Relaxed structures: Fm-3m YH2(110) on I4/mmm TiAl3(112)

3 cells of YH2(110) on 2 of TiAl3(112), with [001] along [11-1]; the film is strained by −2.0% and −2.6% in the plane and +1.1% along its normal. The learned potential PET-MAD placed the film on the substrate, for up to three pairs of terminations. DFT then relaxed up to 6 Å on each side of the interface, with the rest of the substrate held and the rest of the film rigid, and the same atoms of each slab alone.

The interface (36 Al, 42 H, 12 Ti and 21 Y atoms), relaxed in r2SCAN+rVV10:
111
Lattice="5.0545 0 0 0 10.7922 0 0 0 38.4" pbc="T T F"
Al 2.72 0.004 6.531
Al 2.72 5.4 6.531
Al 0.319 1.389 6.584
Ti 2.913 2.7 6.638
Al 0.317 4.015 6.586
Al 0.319 6.785 6.584
Ti 2.913 8.097 6.638
Al 0.317 9.411 6.586
Ti 4.329 0.001 8.828
Ti 4.329 5.397 8.828
Al 1.809 1.349 8.856
Al 4.361 2.699 8.891
Al 1.81 4.047 8.856
Al 1.809 6.745 8.856
Al 4.361 8.095 8.891
Al 1.81 9.443 8.856
Al 0.734 0 11.137
Al 3.261 1.349 11.137
Ti 0.734 2.698 11.137
Al 3.261 4.047 11.137
Al 0.734 5.396 11.137
Al 3.261 6.745 11.137
Ti 0.734 8.094 11.137
Al 3.261 9.443 11.137
Ti 2.174 0 13.418
Al 4.701 1.349 13.418
Al 2.174 2.698 13.418
Al 4.701 4.047 13.418
Ti 2.174 5.396 13.418
Al 4.701 6.745 13.418
Al 2.174 8.094 13.418
Al 4.701 9.443 13.418
Al 1.071 1.357 15.702
Ti 3.621 2.698 15.719
Al 1.071 4.039 15.702
Al 3.641 5.401 15.689
Al 1.073 6.74 15.711
Ti 3.583 8.094 15.683
Al 1.073 9.448 15.711
Al 3.641 10.787 15.69
Al 2.603 1.329 17.842
Al 2.603 4.068 17.841
Al 2.513 6.702 17.94
Al 2.512 9.486 17.94
Al 4.987 8.094 17.985
Ti 5.027 5.451 18.095
Ti 5.027 10.737 18.096
Al 0.046 2.698 18.324
H 0.202 6.057 20.149
H 0.202 10.132 20.15
Y 1.57 8.095 20.532
Y 1.688 0.923 20.633
Y 1.688 4.474 20.632
H 0.463 2.699 20.8
H 2.88 2.698 20.78
H 2.693 6.332 20.856
H 2.693 9.858 20.855
H 0.335 8.095 22.324
H 0.378 0.872 22.428
H 0.379 4.526 22.428
Y 4.113 6.298 22.436
H 2.832 8.095 22.415
Y 4.113 9.891 22.435
H 2.887 0.913 22.473
Y 4.174 2.699 22.484
H 2.887 4.484 22.473
Y 1.614 0.892 24.335
H 0.355 2.699 24.324
H 2.892 2.699 24.312
Y 1.614 4.506 24.335
H 0.322 6.299 24.286
H 2.907 6.306 24.287
Y 1.605 8.095 24.297
H 0.322 9.891 24.286
H 2.907 9.884 24.286
H 0.365 0.9 26.163
H 2.862 0.9 26.162
Y 4.141 2.699 26.161
H 0.365 4.498 26.163
H 2.862 4.498 26.162
Y 4.141 6.296 26.161
H 0.365 8.095 26.163
H 2.862 8.095 26.162
Y 4.141 9.893 26.161
Y 1.615 0.898 28
H 0.317 2.7 28.019
H 2.91 2.699 28.02
Y 1.615 4.496 28
H 0.317 6.297 28.019
H 2.91 6.296 28.02
Y 1.615 8.093 28
H 0.317 9.895 28.019
H 2.91 9.894 28.02
H 0.36 0.895 29.873
H 2.869 0.897 29.869
Y 4.142 2.694 29.91
H 0.36 4.492 29.873
H 2.869 4.494 29.869
Y 4.142 6.291 29.91
H 0.36 8.09 29.873
H 2.869 8.092 29.869
Y 4.142 9.889 29.91
Y 1.618 0.892 31.562
Y 1.618 4.49 31.562
Y 1.618 8.087 31.562
H 0.378 2.696 31.876
H 2.855 2.692 31.872
H 0.378 6.293 31.876
H 2.855 6.289 31.872
H 0.378 9.891 31.876
H 2.855 9.886 31.872

The strained slab of Fm-3m YH2(110) alone (42 H and 21 Y atoms), relaxed in r2SCAN+rVV10:
63
Lattice="5.0545 0 0 0 10.7922 0 0 0 25.6" pbc="T T F"
H 0.311 2.697 7.137
H 2.821 2.697 7.137
H 0.311 6.294 7.136
H 2.821 6.295 7.136
H 0.311 9.892 7.137
H 2.82 9.892 7.136
Y 1.566 0.899 7.41
Y 1.566 4.496 7.41
Y 1.566 8.094 7.41
H 0.299 0.9 9.091
H 2.832 0.899 9.092
Y 4.093 2.698 9.068
H 0.299 4.497 9.091
H 2.832 4.497 9.092
Y 4.093 6.295 9.068
H 0.299 8.094 9.091
H 2.832 8.094 9.092
Y 4.093 9.893 9.067
Y 1.565 0.9 10.952
H 0.265 2.699 10.952
H 2.866 2.699 10.951
Y 1.565 4.498 10.952
H 0.265 6.297 10.952
H 2.866 6.297 10.951
Y 1.565 8.095 10.952
H 0.264 9.894 10.952
H 2.866 9.894 10.951
H 0.317 0.902 12.803
H 2.813 0.902 12.802
Y 4.092 2.7 12.802
H 0.317 4.499 12.803
H 2.813 4.499 12.802
Y 4.092 6.297 12.802
H 0.317 8.097 12.803
H 2.813 8.097 12.802
Y 4.092 9.895 12.802
Y 1.566 0.9 14.64
Y 1.566 4.497 14.64
Y 1.566 8.095 14.64
H 0.269 2.701 14.659
H 2.861 2.7 14.66
H 0.269 6.298 14.659
H 2.861 6.298 14.66
H 0.269 9.896 14.659
H 2.861 9.895 14.66
H 0.312 0.896 16.513
H 2.82 0.898 16.509
H 0.312 4.494 16.513
H 2.82 4.496 16.509
H 0.312 8.091 16.513
H 2.82 8.093 16.509
Y 4.094 2.695 16.551
Y 4.094 6.293 16.551
Y 4.094 9.89 16.551
Y 1.57 0.894 18.203
Y 1.57 4.491 18.203
Y 1.57 8.089 18.203
H 0.33 2.697 18.517
H 2.807 2.693 18.512
H 0.33 6.295 18.517
H 2.807 6.29 18.512
H 0.33 9.892 18.517
H 2.807 9.888 18.512
